Relaxed structures from a DFT study of the aqueous cleavage of the Si-N bond of Si(OSiH3)2(NH2)-NHSiH3 (a cluster model of silicon oxynitride) by HF; 3 further explicit waters

They can include metastable forms and fragments. Learned potentials proposed many of the starting structures.

The reactants' complex (1 F, 19 H, 2 N, 5 O and 4 Si atoms, singlet), relaxed in B3LYP-D4 in a continuum of water:
31
pbc="F F F"
N -0.645 0.99 -1.352
Si -0.757 0.425 0.356
O -0.671 1.797 1.201
Si -0.245 2.588 2.588
O -2.196 -0.287 0.453
Si -3.35 -1.199 1.204
N 0.51 -0.634 0.686
Si 0.603 -2.366 0.686
F 1.849 1.667 -1.75
O 2.238 -0.735 -2.692
O 2.913 1.129 0.564
O -0.405 -1.43 -2.802
H -0.758 0.183 -2.005
H -1.335 1.708 -1.601
H -1.119 3.774 2.717
H 1.173 3.007 2.488
H -0.424 1.689 3.752
H -3.814 -2.234 0.254
H -4.473 -0.312 1.584
H -2.775 -1.834 2.412
H 1.417 -0.147 0.79
H -0.747 -2.902 0.395
H 1.561 -2.851 -0.339
H 1.055 -2.874 2.006
H 0.335 1.374 -1.546
H 0.572 -1.265 -2.83
H 2.667 -1.243 -1.987
H 2.545 1.41 -0.318
H 2.811 1.901 1.14
H -0.676 -1.52 -3.728
H 2.143 0.189 -2.327

The products' complex (1 F, 19 H, 2 N, 5 O and 4 Si atoms, singlet), relaxed in B3LYP-D4 in a continuum of water:
31
pbc="F F F"
N 1.537 1.345 -1.639
Si -0.011 0.336 -1.033
O 0.94 -1.026 -1.112
Si 0.704 -2.621 -0.78
O -0.803 0.833 -2.409
Si -2.293 0.525 -3.042
N -1.898 0.926 2.308
Si -1.794 -0.725 2.872
F -1.375 -0.575 -0.504
O 2.004 0.817 2.144
O 3.855 0.626 0.117
O -0.016 1.285 0.328
H 1.8 1.08 -2.592
H 1.362 2.353 -1.652
H -0.35 -3.205 -1.646
H 0.341 -2.832 0.642
H 1.987 -3.312 -1.055
H -2.375 1.265 -4.325
H -3.374 1.002 -2.144
H -2.479 -0.922 -3.31
H -2.818 1.209 1.965
H -2.642 -1.562 1.995
H -2.248 -0.891 4.279
H -0.38 -1.164 2.798
H 2.367 1.178 -1.046
H 3.263 0.612 0.908
H -0.761 1.128 0.982
H -1.578 1.639 2.968
H 4.013 -0.307 -0.09
H 1.268 1.005 1.513
H 1.756 -0.023 2.561

An intermediate (1 F, 19 H, 2 N, 5 O and 4 Si atoms, singlet), relaxed in B3LYP-D4 in a continuum of water:
31
pbc="F F F"
N -1.721 -0.086 0.07
Si 0.096 -0.733 -0.29
O 0.628 0.155 1.028
Si 2.179 0.553 1.47
O 0.04 0.137 -1.719
Si 0.915 0.005 -3.119
N -0.439 -2.361 -0.162
Si 0.536 -3.785 -0.32
F 1.701 -1.283 -0.629
O -1.907 3.187 1.115
O -1.164 1.242 2.915
O -0.229 2.998 -1.103
H -2.376 -0.39 -0.657
H -1.77 0.938 0.094
H 2.93 -0.634 1.937
H 2.899 1.206 0.353
H 2.043 1.511 2.593
H 0.214 0.825 -4.134
H 0.967 -1.405 -3.573
H 2.291 0.526 -2.943
H -1.421 -2.542 0.04
H 1.149 -3.93 -1.664
H 1.624 -3.861 0.688
H -0.372 -4.943 -0.103
H -2.099 -0.415 0.964
H -2.856 3.082 0.953
H -1.687 2.526 1.816
H -0.494 0.81 2.343
H -0.669 1.573 3.68
H -0.831 3.045 -0.327
H -0.178 2.049 -1.318

An intermediate (1 F, 19 H, 2 N, 5 O and 4 Si atoms, singlet), relaxed in B3LYP-D4 in a continuum of water:
31
pbc="F F F"
N -1.414 -2.203 1.331
Si -0.485 -0.741 0.421
O -0.113 -1.79 -0.788
Si 0.812 -2.396 -1.992
O -1.92 0.063 0.271
Si -3.095 0.999 0.926
N 0.392 0.741 -0.53
Si -0.413 1.339 -2.022
F 2.515 0.891 1.963
O 0.929 2.874 1.439
O 3.284 0.183 -0.419
O 0.461 -0.599 1.747
H -0.778 -2.977 1.543
H -2.171 -2.591 0.761
H 1.44 -1.293 -2.763
H -0.051 -3.193 -2.894
H 1.877 -3.258 -1.425
H -4.169 1.162 -0.081
H -3.645 0.349 2.142
H -2.547 2.328 1.29
H 0.46 1.543 0.127
H -1.404 2.354 -1.611
H 0.624 1.948 -2.883
H -1.059 0.21 -2.717
H -1.83 -1.917 2.223
H 1.414 3.593 1.01
H 1.623 2.207 1.7
H 3.095 0.429 0.529
H 3.524 -0.755 -0.394
H 1.261 0.007 1.806
H 1.384 0.492 -0.709

An intermediate (1 F, 19 H, 2 N, 5 O and 4 Si atoms, singlet), relaxed in B3LYP-D4 in a continuum of water:
31
pbc="F F F"
N -1.347 -0.41 2.665
Si -0.553 -0.305 0.869
O 0.932 -0.466 1.563
Si 2.419 0.188 1.781
O -1.113 1.242 0.738
Si -2.205 2.23 0.017
N -1.461 -1.664 0.347
Si -1.719 -2.251 -1.266
F 3.063 0.891 -2.593
O 2.393 -1.276 -1.502
O 0.945 2.039 -1.87
O 0.175 -0.179 -0.836
H -0.983 0.344 3.257
H -1.132 -1.287 3.15
H 2.447 0.923 3.071
H 3.418 -0.904 1.822
H 2.748 1.13 0.685
H -1.666 3.61 0.032
H -2.451 1.803 -1.382
H -3.486 2.195 0.765
H -2.01 -2.158 1.05
H -2.276 -1.219 -2.175
H -0.492 -2.801 -1.894
H -2.71 -3.352 -1.149
H -2.367 -0.311 2.662
H 1.01 -0.728 -1.062
H 2.3 -1.957 -2.184
H 1.836 1.651 -2.177
H 1.165 2.707 -1.204
H 0.393 0.754 -1.196
H 2.726 -0.441 -1.981

An intermediate (1 F, 19 H, 2 N, 5 O and 4 Si atoms, singlet), relaxed in B3LYP-D4 in a continuum of water:
31
pbc="F F F"
N 1.705 -0.911 0.946
Si 0.116 -0.514 -0.257
O 0.553 -1.921 -1.05
Si -0.092 -2.659 -2.373
O -1.193 -0.166 -1.341
Si -2.797 0.083 -1.201
N 0.904 0.999 -0.674
Si 0.432 1.928 -2.074
F 1.519 1.384 3.299
O 0.336 2.593 1.582
O -0.071 -0.85 3.683
O -0.89 -0.638 1.058
H 2.573 -0.977 0.407
H 1.593 -1.813 1.417
H 0.025 -1.818 -3.589
H -1.513 -3.03 -2.169
H 0.691 -3.903 -2.584
H -3.329 0.411 -2.549
H -3.509 -1.124 -0.704
H -3.113 1.216 -0.292
H 0.453 2.056 0.748
H -0.871 2.607 -1.882
H 1.469 2.985 -2.224
H 0.396 1.161 -3.343
H 1.86 -0.212 1.681
H -0.619 2.597 1.761
H 1.003 1.912 2.583
H 0.546 -0.09 3.705
H 0.471 -1.619 3.915
H -0.542 -0.785 1.966
H 1.894 1.099 -0.445

An intermediate (1 F, 19 H, 2 N, 5 O and 4 Si atoms, singlet), relaxed in B3LYP-D4 in a continuum of water:
31
pbc="F F F"
N -0.037 -2.466 0.652
Si -0.04 -0.566 0.152
O -0.98 -0.204 1.573
Si -0.624 0.067 3.137
O -1.484 -0.782 -0.788
Si -3.054 -0.893 -0.35
N 0.02 1.348 -0.305
Si -0.799 1.875 -1.813
F 1.408 -0.362 1.047
O 3.371 -0.016 -1.797
O 2.78 2.365 -0.605
O 0.957 -0.949 -1.232
H -0.121 -3.07 -0.17
H 0.834 -2.728 1.122
H 0.187 1.3 3.328
H -1.901 0.243 3.878
H 0.111 -1.069 3.757
H -3.289 -2.01 0.605
H -3.594 0.355 0.247
H -3.836 -1.176 -1.582
H -0.383 1.861 0.488
H -0.418 0.986 -2.924
H -2.256 1.899 -1.584
H -0.328 3.252 -2.098
H -0.802 -2.714 1.285
H 4.019 -0.57 -1.337
H 3.108 1.522 -1.008
H 1.012 1.655 -0.337
H 3.225 2.422 0.253
H 2.479 -0.413 -1.577
H 0.435 -1.164 -2.016

An intermediate (1 F, 19 H, 2 N, 5 O and 4 Si atoms, singlet), relaxed in B3LYP-D4 in a continuum of water:
31
pbc="F F F"
N 0.789 -2.248 0.23
Si 0.396 -0.389 -0.224
O 0.68 0.077 1.451
Si 2.105 0.38 2.208
O 0.192 -0.831 -1.886
Si 1.113 -0.795 -3.223
N -1.348 -0.525 0.018
Si -2.483 -0.879 -1.212
F 2.09 -0.145 -0.519
O -1.449 2.943 0.66
O -1.388 1.257 2.788
O 0.249 1.5 -0.721
H 0.314 -2.884 -0.417
H 0.465 -2.484 1.172
H 3.03 -0.78 2.156
H 2.801 1.577 1.67
H 1.781 0.647 3.634
H 1.666 0.558 -3.504
H 0.264 -1.19 -4.379
H 2.254 -1.749 -3.151
H -1.726 -0.373 0.948
H -2.53 0.104 -2.33
H -2.344 -2.226 -1.834
H -3.835 -0.853 -0.576
H 1.787 -2.473 0.19
H -2.332 2.938 0.26
H -1.534 2.413 1.494
H -0.619 0.786 2.377
H -1.055 1.613 3.625
H -0.42 2.048 -0.198
H 1.09 1.983 -0.705
